Relaxed crystal structures

Ag2CrO4 (Fddd), relaxed in r2SCAN:
{"group": "Fddd", "origin": 2, "cell": {"a": 6.415, "b": 12.156, "c": 9.896}, "sites": [["Ag", "16g", 0.125, 0.125, 0.471], ["Cr", "8a", 0.125, 0.125, 0.125], ["O", "32h", -0.0244, 0.0483, 0.2239]]}

Ag2MoO4 (Fddd), relaxed in r2SCAN:
{"group": "Fddd", "origin": 2, "cell": {"a": 6.907, "b": 12.251, "c": 10.183}, "sites": [["Ag", "16g", 0.125, 0.125, 0.4793], ["Mo", "8a", 0.125, 0.125, 0.125], ["O", "32h", -0.0221, 0.0431, 0.2285]]}

Hg2SiO4 (Fddd), relaxed in r2SCAN:
{"group": "Fddd", "origin": 2, "cell": {"a": 6.536, "b": 11.214, "c": 10.908}, "sites": [["Hg", "16g", 0.125, 0.125, 0.4431], ["Si", "8a", 0.125, 0.125, 0.125], ["O", "32h", -0.0144, 0.0436, 0.2174]]}

Cs2ZnSi4 (Fddd), relaxed in r2SCAN:
{"group": "Fddd", "origin": 2, "cell": {"a": 5.591, "b": 14.539, "c": 24.251}, "sites": [["Cs", "16g", 0.125, 0.125, 0.2937], ["Zn", "8a", 0.125, 0.125, 0.125], ["Si", "32h", 0.508, 0.4376, 0.4129]]}

CdAu2O4 (Fddd), relaxed in r2SCAN:
{"group": "Fddd", "origin": 2, "cell": {"a": 6.751, "b": 9.92, "c": 12.805}, "sites": [["Au", "16g", 0.125, 0.125, 0.5026], ["Cd", "8a", 0.125, 0.125, 0.125], ["O", "32h", -0.087, 0.0756, 0.251]]}

ZnAu2O4 (Fddd), relaxed in r2SCAN:
{"group": "Fddd", "origin": 2, "cell": {"a": 6.083, "b": 10.744, "c": 11.719}, "sites": [["Au", "16g", 0.125, 0.125, 0.4964], ["Zn", "8a", 0.125, 0.125, 0.125], ["O", "32h", -0.064, 0.0585, 0.2469]]}

PdAu2O4 (Fddd), relaxed in HSEsol:
{"group": "Fddd", "origin": 2, "cell": {"a": 6.482, "b": 9.602, "c": 11.82}, "sites": [["Au", "16g", 0.125, 0.125, 0.4973], ["Pd", "8a", 0.125, 0.125, 0.125], ["O", "32h", -0.0777, 0.0802, 0.2504]]}

Ag2ZnO4 (Fddd), relaxed in r2SCAN:
{"group": "Fddd", "origin": 2, "cell": {"a": 6.11, "b": 10.668, "c": 11.34}, "sites": [["Ag", "16g", 0.125, 0.125, 0.4936], ["Zn", "8a", 0.125, 0.125, 0.125], ["O", "32h", -0.063, 0.059, 0.2482]]}
